Relaxed structures from a DFT study of these cases:
- the reaction AcOH → OAc* + H* (by O-H scission, with the H going to the surface's N; AcOH = acetic acid) on bare TiN(100)
- acetic acid adsorbed on bare TiN(100)

They can include metastable forms and reference structures, such as a clean host or a free molecule. Learned potentials proposed many of the starting structures, and made any amorphous part.

A slab (C2H4N52O2Ti52), relaxed in r2SCAN+rVV10 with the first 52 atoms held:
112
Lattice="10.77 0 0 0 10.77 0 0 0 25" pbc="T T F"
N 0 0 6
Ti 2.071 0.414 6
N 4.142 0.828 6
Ti 6.214 1.243 6
N 8.285 1.657 6
Ti 10.356 2.071 6
N 1.657 2.485 6
Ti 3.728 2.9 6
N 5.799 3.314 6
Ti 7.87 3.728 6
N 9.942 4.142 6
Ti 1.243 4.557 6
N 3.314 4.971 6
Ti 5.385 5.385 6
N 7.456 5.799 6
Ti 9.527 6.214 6
N 0.828 6.628 6
Ti 2.9 7.042 6
N 4.971 7.456 6
Ti 7.042 7.87 6
N 9.113 8.285 6
Ti 0.414 8.699 6
N 2.485 9.113 6
Ti 4.557 9.527 6
N 6.628 9.942 6
Ti 8.699 10.356 6
Ti 0 0 8.112
N 2.071 0.414 8.112
Ti 4.142 0.828 8.112
N 6.214 1.243 8.112
Ti 8.285 1.657 8.112
N 10.356 2.071 8.112
Ti 1.657 2.485 8.112
N 3.728 2.9 8.112
Ti 5.799 3.314 8.112
N 7.87 3.728 8.112
Ti 9.942 4.142 8.112
N 1.243 4.557 8.112
Ti 3.314 4.971 8.112
N 5.385 5.385 8.112
Ti 7.456 5.799 8.112
N 9.527 6.214 8.112
Ti 0.828 6.628 8.112
N 2.9 7.042 8.112
Ti 4.971 7.456 8.112
N 7.042 7.87 8.112
Ti 9.113 8.285 8.112
N 0.414 8.699 8.112
Ti 2.485 9.113 8.112
N 4.557 9.527 8.112
Ti 6.628 9.942 8.112
N 8.699 10.356 8.112
N 0.002 -0.001 10.241
Ti 2.074 0.396 10.23
N 4.142 0.827 10.241
Ti 6.215 1.24 10.224
N 8.285 1.656 10.238
Ti 10.356 2.07 10.224
N 1.657 2.482 10.24
Ti 3.728 2.897 10.223
N 5.799 3.313 10.239
Ti 7.87 3.728 10.224
N 9.943 4.142 10.239
Ti 1.245 4.563 10.223
N 3.313 4.973 10.24
Ti 5.383 5.385 10.227
N 7.456 5.799 10.239
Ti 9.528 6.214 10.226
N 0.828 6.63 10.241
N 4.969 7.456 10.241
Ti 7.037 7.871 10.223
N 9.116 8.286 10.241
Ti 0.435 8.7 10.236
N 2.486 9.114 10.249
Ti 4.537 9.523 10.236
N 6.625 9.94 10.24
Ti 8.702 10.357 10.221
Ti 2.896 7.06 10.261
Ti 10.763 0.002 12.236
Ti 4.146 0.837 12.236
Ti 8.284 1.657 12.234
Ti 1.652 2.479 12.231
Ti 5.805 3.313 12.234
Ti 9.942 4.136 12.234
Ti 3.32 4.932 12.23
Ti 7.463 5.794 12.235
Ti 0.796 6.622 12.233
Ti 5.004 7.459 12.233
Ti 9.105 8.288 12.233
Ti 6.629 9.948 12.233
Ti 2.479 9.152 12.343
N 2.067 0.432 12.366
N 6.217 1.244 12.391
N 10.354 2.072 12.391
N 3.73 2.9 12.394
N 7.871 3.726 12.391
N 1.242 4.553 12.388
N 5.388 5.381 12.389
N 9.526 6.211 12.394
N 2.903 7.027 12.434
N 7.042 7.87 12.394
N 0.397 8.696 12.379
N 4.573 9.531 12.379
N 8.698 10.357 12.389
H 2.902 7.051 13.998
O 2.459 9.258 14.514
O 2.889 7.13 15.05
C 2.641 8.375 15.359
C 2.596 8.662 16.823
H 2.347 9.705 16.995
H 1.861 8.012 17.3
H 3.565 8.429 17.267

A slab (C2H4N52O2Ti52), relaxed in r2SCAN+rVV10 with the first 52 atoms held:
112
Lattice="10.77 0 0 0 10.77 0 0 0 25" pbc="T T F"
N 0 0 6
Ti 2.071 0.414 6
N 4.142 0.828 6
Ti 6.214 1.243 6
N 8.285 1.657 6
Ti 10.356 2.071 6
N 1.657 2.485 6
Ti 3.728 2.9 6
N 5.799 3.314 6
Ti 7.87 3.728 6
N 9.942 4.142 6
Ti 1.243 4.557 6
N 3.314 4.971 6
Ti 5.385 5.385 6
N 7.456 5.799 6
Ti 9.527 6.214 6
N 0.828 6.628 6
Ti 2.9 7.042 6
N 4.971 7.456 6
Ti 7.042 7.87 6
N 9.113 8.285 6
Ti 0.414 8.699 6
N 2.485 9.113 6
Ti 4.557 9.527 6
N 6.628 9.942 6
Ti 8.699 10.356 6
Ti 0 0 8.112
N 2.071 0.414 8.112
Ti 4.142 0.828 8.112
N 6.214 1.243 8.112
Ti 8.285 1.657 8.112
N 10.356 2.071 8.112
Ti 1.657 2.485 8.112
N 3.728 2.9 8.112
Ti 5.799 3.314 8.112
N 7.87 3.728 8.112
Ti 9.942 4.142 8.112
N 1.243 4.557 8.112
Ti 3.314 4.971 8.112
N 5.385 5.385 8.112
Ti 7.456 5.799 8.112
N 9.527 6.214 8.112
Ti 0.828 6.628 8.112
N 2.9 7.042 8.112
Ti 4.971 7.456 8.112
N 7.042 7.87 8.112
Ti 9.113 8.285 8.112
N 0.414 8.699 8.112
Ti 2.485 9.113 8.112
N 4.557 9.527 8.112
Ti 6.628 9.942 8.112
N 8.699 10.356 8.112
N 10.766 0.008 10.24
Ti 2.059 0.421 10.232
N 4.144 0.829 10.236
Ti 6.229 1.245 10.223
Ti 10.347 2.073 10.173
N 1.647 2.483 10.241
Ti 3.716 2.896 10.232
N 5.799 3.314 10.241
Ti 7.893 3.711 10.235
Ti 1.228 4.544 10.229
N 3.311 4.969 10.236
Ti 5.389 5.386 10.216
N 7.46 5.794 10.237
Ti 9.533 6.193 10.232
N 0.829 6.631 10.238
Ti 2.901 7.04 10.216
N 4.971 7.456 10.233
Ti 7.041 7.872 10.214
N 9.113 8.286 10.237
Ti 0.413 8.712 10.232
N 2.485 9.115 10.235
Ti 4.555 9.527 10.215
N 6.628 9.941 10.236
Ti 8.699 10.384 10.225
N 8.291 1.66 10.285
N 9.945 4.132 10.254
Ti 4.161 0.819 12.228
Ti 1.738 2.489 12.241
Ti 5.775 3.331 12.234
Ti 3.315 4.986 12.228
Ti 7.435 5.808 12.224
Ti 0.841 6.651 12.234
Ti 4.969 7.456 12.228
Ti 9.105 8.259 12.226
Ti 2.501 9.112 12.228
Ti 6.627 9.915 12.23
Ti 0.018 10.689 12.238
N 7.85 3.744 12.337
Ti 9.949 4.255 12.313
N 8.698 10.332 12.341
N 2.079 0.409 12.381
N 6.2 1.236 12.411
Ti 8.158 1.624 12.406
N 3.728 2.903 12.402
N 1.26 4.566 12.362
N 5.382 5.391 12.387
N 9.522 6.225 12.412
N 2.905 7.045 12.386
N 7.035 7.87 12.384
N 0.418 8.699 12.402
N 4.556 9.52 12.382
N 10.408 2.063 12.682
C 10.003 2.171 14.101
O 8.751 1.745 14.3
O 10.011 3.691 14.388
H 9.155 3.819 14.818
H 0.328 0.5 14.91
H 1.229 2.032 14.955
C 0.239 1.58 15.072
H 10.665 1.743 16.094

A slab (C2H4N52O2Ti52), relaxed in r2SCAN+rVV10 with the first 52 atoms held:
112
Lattice="10.77 0 0 0 10.77 0 0 0 25" pbc="T T F"
N 0 0 6
Ti 2.071 0.414 6
N 4.142 0.828 6
Ti 6.214 1.243 6
N 8.285 1.657 6
Ti 10.356 2.071 6
N 1.657 2.485 6
Ti 3.728 2.9 6
N 5.799 3.314 6
Ti 7.87 3.728 6
N 9.942 4.142 6
Ti 1.243 4.557 6
N 3.314 4.971 6
Ti 5.385 5.385 6
N 7.456 5.799 6
Ti 9.527 6.214 6
N 0.828 6.628 6
Ti 2.9 7.042 6
N 4.971 7.456 6
Ti 7.042 7.87 6
N 9.113 8.285 6
Ti 0.414 8.699 6
N 2.485 9.113 6
Ti 4.557 9.527 6
N 6.628 9.942 6
Ti 8.699 10.356 6
Ti 0 0 8.112
N 2.071 0.414 8.112
Ti 4.142 0.828 8.112
N 6.214 1.243 8.112
Ti 8.285 1.657 8.112
N 10.356 2.071 8.112
Ti 1.657 2.485 8.112
N 3.728 2.9 8.112
Ti 5.799 3.314 8.112
N 7.87 3.728 8.112
Ti 9.942 4.142 8.112
N 1.243 4.557 8.112
Ti 3.314 4.971 8.112
N 5.385 5.385 8.112
Ti 7.456 5.799 8.112
N 9.527 6.214 8.112
Ti 0.828 6.628 8.112
N 2.9 7.042 8.112
Ti 4.971 7.456 8.112
N 7.042 7.87 8.112
Ti 9.113 8.285 8.112
N 0.414 8.699 8.112
Ti 2.485 9.113 8.112
N 4.557 9.527 8.112
Ti 6.628 9.942 8.112
N 8.699 10.356 8.112
Ti 2.073 0.414 10.224
N 4.144 0.829 10.241
Ti 6.219 1.224 10.235
N 8.284 1.656 10.241
Ti 10.355 2.068 10.226
N 1.658 2.485 10.239
Ti 3.73 2.902 10.223
N 5.8 3.311 10.241
Ti 7.869 3.722 10.224
N 9.941 4.142 10.239
Ti 1.244 4.557 10.224
N 3.315 4.972 10.238
Ti 5.385 5.388 10.221
N 7.455 5.802 10.241
Ti 9.526 6.215 10.226
N 0.828 6.628 10.239
Ti 2.9 7.042 10.224
N 4.971 7.457 10.241
Ti 7.039 7.891 10.236
N 9.11 8.284 10.241
Ti 0.408 8.7 10.223
N 2.489 9.114 10.24
Ti 4.576 9.53 10.229
N 6.627 9.942 10.249
N 10.768 10.769 10.24
Ti 8.681 10.353 10.262
Ti 0.039 0.005 12.229
Ti 4.133 0.833 12.236
Ti 8.282 1.691 12.233
Ti 1.657 2.492 12.234
Ti 5.793 3.315 12.233
Ti 9.946 4.15 12.234
Ti 3.314 4.971 12.234
Ti 7.452 5.79 12.233
Ti 0.836 6.628 12.234
Ti 4.97 7.45 12.236
Ti 9.119 8.25 12.233
Ti 2.492 9.108 12.231
Ti 6.586 9.938 12.344
N 2.071 0.416 12.394
N 6.209 1.26 12.378
N 10.359 2.074 12.39
N 3.727 2.903 12.39
N 7.871 3.729 12.394
N 1.244 4.558 12.391
N 5.383 5.384 12.39
N 9.53 6.212 12.393
N 2.899 7.04 12.39
N 7.046 7.853 12.378
N 0.417 8.698 12.389
N 4.539 9.523 12.366
N 8.715 10.359 12.433
H 8.699 10.327 13.984
O 6.491 9.909 14.513
O 8.632 10.283 15.04
C 7.387 10.041 15.353
C 7.116 9.896 16.815
H 6.057 10.032 17.014
H 7.405 8.887 17.117
H 7.719 10.596 17.389

A slab (C2H4N52O2Ti52), relaxed in r2SCAN+rVV10 with the first 52 atoms held:
112
Lattice="10.77 0 0 0 10.77 0 0 0 25" pbc="T T F"
N 0 0 6
Ti 2.071 0.414 6
N 4.142 0.828 6
Ti 6.214 1.243 6
N 8.285 1.657 6
Ti 10.356 2.071 6
N 1.657 2.485 6
Ti 3.728 2.9 6
N 5.799 3.314 6
Ti 7.87 3.728 6
N 9.942 4.142 6
Ti 1.243 4.557 6
N 3.314 4.971 6
Ti 5.385 5.385 6
N 7.456 5.799 6
Ti 9.527 6.214 6
N 0.828 6.628 6
Ti 2.9 7.042 6
N 4.971 7.456 6
Ti 7.042 7.87 6
N 9.113 8.285 6
Ti 0.414 8.699 6
N 2.485 9.113 6
Ti 4.557 9.527 6
N 6.628 9.942 6
Ti 8.699 10.356 6
Ti 0 0 8.112
N 2.071 0.414 8.112
Ti 4.142 0.828 8.112
N 6.214 1.243 8.112
Ti 8.285 1.657 8.112
N 10.356 2.071 8.112
Ti 1.657 2.485 8.112
N 3.728 2.9 8.112
Ti 5.799 3.314 8.112
N 7.87 3.728 8.112
Ti 9.942 4.142 8.112
N 1.243 4.557 8.112
Ti 3.314 4.971 8.112
N 5.385 5.385 8.112
Ti 7.456 5.799 8.112
N 9.527 6.214 8.112
Ti 0.828 6.628 8.112
N 2.9 7.042 8.112
Ti 4.971 7.456 8.112
N 7.042 7.87 8.112
Ti 9.113 8.285 8.112
N 0.414 8.699 8.112
Ti 2.485 9.113 8.112
N 4.557 9.527 8.112
Ti 6.628 9.942 8.112
N 8.699 10.356 8.112
Ti 2.072 0.412 10.222
N 4.142 0.828 10.24
Ti 6.213 1.242 10.227
N 8.285 1.658 10.24
Ti 10.357 2.074 10.223
N 1.656 2.489 10.241
Ti 3.727 2.899 10.226
N 5.799 3.314 10.24
Ti 7.869 3.729 10.225
N 9.942 4.144 10.243
Ti 1.242 4.573 10.234
N 3.313 4.971 10.241
Ti 5.381 5.385 10.224
N 7.459 5.799 10.241
Ti 9.544 6.218 10.238
N 0.828 6.627 10.248
Ti 2.882 7.039 10.234
N 4.968 7.455 10.242
Ti 7.047 7.87 10.227
N 9.114 8.285 10.233
Ti 0.415 8.681 10.238
N 2.485 9.112 10.243
Ti 4.559 9.526 10.225
N 6.629 9.94 10.24
Ti 8.7 10.355 10.229
N 0.002 10.767 10.241
Ti 0.003 0.005 12.231
Ti 4.142 0.829 12.235
Ti 8.285 1.657 12.236
Ti 1.659 2.484 12.233
Ti 5.798 3.312 12.235
Ti 9.941 4.138 12.236
Ti 3.315 4.97 12.236
Ti 7.451 5.794 12.231
Ti 4.972 7.456 12.235
Ti 9.109 8.286 12.229
Ti 2.49 9.116 12.236
Ti 6.626 9.942 12.235
Ti 0.829 6.629 12.327
N 2.072 0.416 12.393
N 6.214 1.242 12.394
N 10.356 2.072 12.393
N 3.729 2.898 12.393
N 7.869 3.726 12.393
N 1.246 4.543 12.378
N 5.385 5.383 12.393
N 9.513 6.209 12.387
N 2.913 7.044 12.379
N 7.041 7.87 12.399
N 0.413 8.713 12.387
N 4.558 9.528 12.394
N 8.699 10.357 12.399
O 0.885 6.585 14.548
H 9.022 7.29 14.806
H 10.018 8.752 14.802
C 9.771 7.852 15.374
C 0.227 7.016 15.48
H 9.377 8.121 16.35
H 1.386 6.201 16.694
O 0.587 6.747 16.741

A slab (C2H4N52O2Ti52), relaxed in r2SCAN+rVV10 with the first 52 atoms held:
112
Lattice="10.77 0 0 0 10.77 0 0 0 25" pbc="T T F"
N 0 0 6
Ti 2.071 0.414 6
N 4.142 0.828 6
Ti 6.214 1.243 6
N 8.285 1.657 6
Ti 10.356 2.071 6
N 1.657 2.485 6
Ti 3.728 2.9 6
N 5.799 3.314 6
Ti 7.87 3.728 6
N 9.942 4.142 6
Ti 1.243 4.557 6
N 3.314 4.971 6
Ti 5.385 5.385 6
N 7.456 5.799 6
Ti 9.527 6.214 6
N 0.828 6.628 6
Ti 2.9 7.042 6
N 4.971 7.456 6
Ti 7.042 7.87 6
N 9.113 8.285 6
Ti 0.414 8.699 6
N 2.485 9.113 6
Ti 4.557 9.527 6
N 6.628 9.942 6
Ti 8.699 10.356 6
Ti 0 0 8.112
N 2.071 0.414 8.112
Ti 4.142 0.828 8.112
N 6.214 1.243 8.112
Ti 8.285 1.657 8.112
N 10.356 2.071 8.112
Ti 1.657 2.485 8.112
N 3.728 2.9 8.112
Ti 5.799 3.314 8.112
N 7.87 3.728 8.112
Ti 9.942 4.142 8.112
N 1.243 4.557 8.112
Ti 3.314 4.971 8.112
N 5.385 5.385 8.112
Ti 7.456 5.799 8.112
N 9.527 6.214 8.112
Ti 0.828 6.628 8.112
N 2.9 7.042 8.112
Ti 4.971 7.456 8.112
N 7.042 7.87 8.112
Ti 9.113 8.285 8.112
N 0.414 8.699 8.112
Ti 2.485 9.113 8.112
N 4.557 9.527 8.112
Ti 6.628 9.942 8.112
N 8.699 10.356 8.112
N 10.767 -0.001 10.24
Ti 2.074 0.415 10.221
N 4.143 0.828 10.241
Ti 6.217 1.223 10.23
N 8.285 1.656 10.242
Ti 10.358 2.069 10.224
N 1.658 2.484 10.238
Ti 3.728 2.899 10.224
N 5.8 3.31 10.24
Ti 7.871 3.726 10.224
N 9.942 4.141 10.239
Ti 1.243 4.555 10.224
N 3.315 4.971 10.239
Ti 5.386 5.391 10.223
N 7.455 5.801 10.239
Ti 9.524 6.214 10.226
N 0.828 6.628 10.239
Ti 2.901 7.043 10.226
N 4.97 7.459 10.24
N 9.112 8.285 10.241
Ti 0.409 8.7 10.225
N 2.488 9.114 10.241
Ti 4.577 9.53 10.235
N 6.628 9.942 10.25
Ti 8.68 10.351 10.235
Ti 7.039 7.888 10.261
Ti 0.002 0.006 12.233
Ti 4.135 0.83 12.235
Ti 8.289 1.666 12.236
Ti 1.657 2.485 12.234
Ti 5.795 3.307 12.231
Ti 9.948 4.141 12.234
Ti 3.314 4.964 12.234
Ti 7.461 5.76 12.229
Ti 0.836 6.623 12.234
Ti 4.937 7.45 12.233
Ti 9.147 8.287 12.233
Ti 2.477 9.117 12.233
Ti 6.622 9.983 12.344
N 2.07 0.416 12.39
N 6.209 1.26 12.367
N 10.359 2.072 12.39
N 3.726 2.9 12.39
N 7.872 3.728 12.394
N 1.244 4.555 12.391
N 5.384 5.382 12.389
N 9.53 6.21 12.39
N 2.898 7.039 12.394
N 7.046 7.855 12.433
N 0.415 8.698 12.395
N 4.539 9.524 12.377
N 8.715 10.36 12.379
H 7.045 7.878 13.983
O 6.594 10.08 14.515
O 7.026 7.95 15.04
C 6.771 9.191 15.355
C 6.729 9.476 16.821
H 6.272 10.444 17.002
H 7.752 9.484 17.205
H 6.193 8.685 17.344

A slab (C2H4N52O2Ti52), relaxed in r2SCAN+rVV10 with the first 52 atoms held:
112
Lattice="10.77 0 0 0 10.77 0 0 0 25" pbc="T T F"
N 0 0 6
Ti 2.071 0.414 6
N 4.142 0.828 6
Ti 6.214 1.243 6
N 8.285 1.657 6
Ti 10.356 2.071 6
N 1.657 2.485 6
Ti 3.728 2.9 6
N 5.799 3.314 6
Ti 7.87 3.728 6
N 9.942 4.142 6
Ti 1.243 4.557 6
N 3.314 4.971 6
Ti 5.385 5.385 6
N 7.456 5.799 6
Ti 9.527 6.214 6
N 0.828 6.628 6
Ti 2.9 7.042 6
N 4.971 7.456 6
Ti 7.042 7.87 6
N 9.113 8.285 6
Ti 0.414 8.699 6
N 2.485 9.113 6
Ti 4.557 9.527 6
N 6.628 9.942 6
Ti 8.699 10.356 6
Ti 0 0 8.112
N 2.071 0.414 8.112
Ti 4.142 0.828 8.112
N 6.214 1.243 8.112
Ti 8.285 1.657 8.112
N 10.356 2.071 8.112
Ti 1.657 2.485 8.112
N 3.728 2.9 8.112
Ti 5.799 3.314 8.112
N 7.87 3.728 8.112
Ti 9.942 4.142 8.112
N 1.243 4.557 8.112
Ti 3.314 4.971 8.112
N 5.385 5.385 8.112
Ti 7.456 5.799 8.112
N 9.527 6.214 8.112
Ti 0.828 6.628 8.112
N 2.9 7.042 8.112
Ti 4.971 7.456 8.112
N 7.042 7.87 8.112
Ti 9.113 8.285 8.112
N 0.414 8.699 8.112
Ti 2.485 9.113 8.112
N 4.557 9.527 8.112
Ti 6.628 9.942 8.112
N 8.699 10.356 8.112
N -0.001 0.001 10.238
Ti 2.069 0.416 10.224
N 4.142 0.83 10.241
Ti 6.211 1.262 10.23
N 8.284 1.657 10.241
Ti 10.352 2.071 10.221
N 1.66 2.486 10.24
Ti 3.747 2.905 10.236
N 5.799 3.313 10.25
Ti 7.85 3.725 10.235
N 9.939 4.141 10.241
Ti 1.248 4.556 10.224
N 3.315 4.971 10.24
N 7.456 5.797 10.241
Ti 9.526 6.213 10.226
N 0.829 6.627 10.239
Ti 2.903 7.042 10.226
N 4.972 7.454 10.24
Ti 7.041 7.864 10.223
N 9.112 8.285 10.239
Ti 0.414 8.7 10.224
N 2.485 9.114 10.239
Ti 4.557 9.53 10.224
N 6.627 9.945 10.24
Ti 8.699 10.356 10.224
Ti 5.388 5.367 10.261
Ti 0 0 12.234
Ti 4.138 0.82 12.236
Ti 8.293 1.656 12.236
Ti 1.654 2.478 12.232
Ti 9.95 4.138 12.233
Ti 3.278 4.968 12.232
Ti 7.489 5.805 12.233
Ti 0.821 6.633 12.234
Ti 4.966 7.495 12.229
Ti 9.113 8.291 12.234
Ti 2.479 9.114 12.234
Ti 6.632 9.948 12.231
Ti 5.808 3.273 12.344
N 2.068 0.413 12.39
N 6.218 1.226 12.367
N 10.357 2.069 12.39
N 3.711 2.896 12.378
N 7.888 3.731 12.379
N 1.242 4.557 12.394
N 5.382 5.401 12.432
N 9.528 6.216 12.394
N 2.897 7.045 12.389
N 7.043 7.873 12.389
N 0.413 8.701 12.391
N 4.555 9.528 12.394
N 8.701 10.355 12.39
H 5.338 5.37 13.979
O 5.811 3.172 14.515
O 5.305 5.287 15.036
C 5.565 4.047 15.352
C 5.517 3.745 16.814
H 5.927 2.759 17.008
H 4.475 3.777 17.141
H 6.055 4.509 17.375

A slab (C2H4N52O2Ti52), relaxed in r2SCAN+rVV10 with the first 52 atoms held:
112
Lattice="10.77 0 0 0 10.77 0 0 0 25" pbc="T T F"
N 0 0 6
Ti 2.071 0.414 6
N 4.142 0.828 6
Ti 6.214 1.243 6
N 8.285 1.657 6
Ti 10.356 2.071 6
N 1.657 2.485 6
Ti 3.728 2.9 6
N 5.799 3.314 6
Ti 7.87 3.728 6
N 9.942 4.142 6
Ti 1.243 4.557 6
N 3.314 4.971 6
Ti 5.385 5.385 6
N 7.456 5.799 6
Ti 9.527 6.214 6
N 0.828 6.628 6
Ti 2.9 7.042 6
N 4.971 7.456 6
Ti 7.042 7.87 6
N 9.113 8.285 6
Ti 0.414 8.699 6
N 2.485 9.113 6
Ti 4.557 9.527 6
N 6.628 9.942 6
Ti 8.699 10.356 6
Ti 0 0 8.112
N 2.071 0.414 8.112
Ti 4.142 0.828 8.112
N 6.214 1.243 8.112
Ti 8.285 1.657 8.112
N 10.356 2.071 8.112
Ti 1.657 2.485 8.112
N 3.728 2.9 8.112
Ti 5.799 3.314 8.112
N 7.87 3.728 8.112
Ti 9.942 4.142 8.112
N 1.243 4.557 8.112
Ti 3.314 4.971 8.112
N 5.385 5.385 8.112
Ti 7.456 5.799 8.112
N 9.527 6.214 8.112
Ti 0.828 6.628 8.112
N 2.9 7.042 8.112
Ti 4.971 7.456 8.112
N 7.042 7.87 8.112
Ti 9.113 8.285 8.112
N 0.414 8.699 8.112
Ti 2.485 9.113 8.112
N 4.557 9.527 8.112
Ti 6.628 9.942 8.112
N 8.699 10.356 8.112
Ti 2.069 0.417 10.218
N 4.142 0.832 10.241
Ti 6.21 1.262 10.229
N 8.284 1.659 10.235
Ti 10.355 2.065 10.216
N 1.661 2.486 10.236
Ti 3.748 2.91 10.236
Ti 7.847 3.743 10.224
N 9.939 4.139 10.235
Ti 1.249 4.557 10.224
N 3.317 4.974 10.235
Ti 5.393 5.379 10.215
Ti 9.509 6.21 10.23
N 0.823 6.628 10.235
Ti 2.904 7.042 10.228
N 4.971 7.456 10.236
Ti 7.043 7.845 10.237
N 9.11 8.281 10.239
Ti 0.411 8.699 10.218
N 2.484 9.115 10.235
Ti 4.559 9.529 10.227
N 6.629 9.942 10.236
Ti 8.699 10.349 10.214
N -0.001 10.769 10.234
N 5.798 3.318 10.271
N 7.453 5.796 10.271
Ti 4.133 0.814 12.239
Ti 8.31 1.648 12.223
Ti 1.653 2.465 12.23
Ti 9.971 4.127 12.225
Ti 3.203 4.958 12.218
Ti 0.802 6.64 12.229
Ti 4.956 7.569 12.219
Ti 9.108 8.298 12.237
Ti 2.465 9.119 12.23
Ti 6.638 9.968 12.229
Ti -0.001 10.767 12.229
N 7.903 3.705 12.303
N 2.066 0.415 12.388
N 6.224 1.232 12.4
N 10.36 2.062 12.387
N 3.72 2.903 12.384
Ti 5.829 3.213 12.362
N 1.233 4.551 12.403
N 5.334 5.42 12.435
Ti 7.563 5.794 12.363
N 9.539 6.215 12.399
N 2.893 7.048 12.388
N 7.036 7.877 12.384
N 0.412 8.704 12.388
N 4.549 9.542 12.403
N 8.705 10.352 12.385
H 5.37 5.397 13.456
O 6.085 3.56 14.447
O 7.337 5.432 14.447
C 6.817 4.425 15.016
C 7.108 4.23 16.479
H 8.023 3.638 16.562
H 6.305 3.678 16.963
H 7.283 5.186 16.968
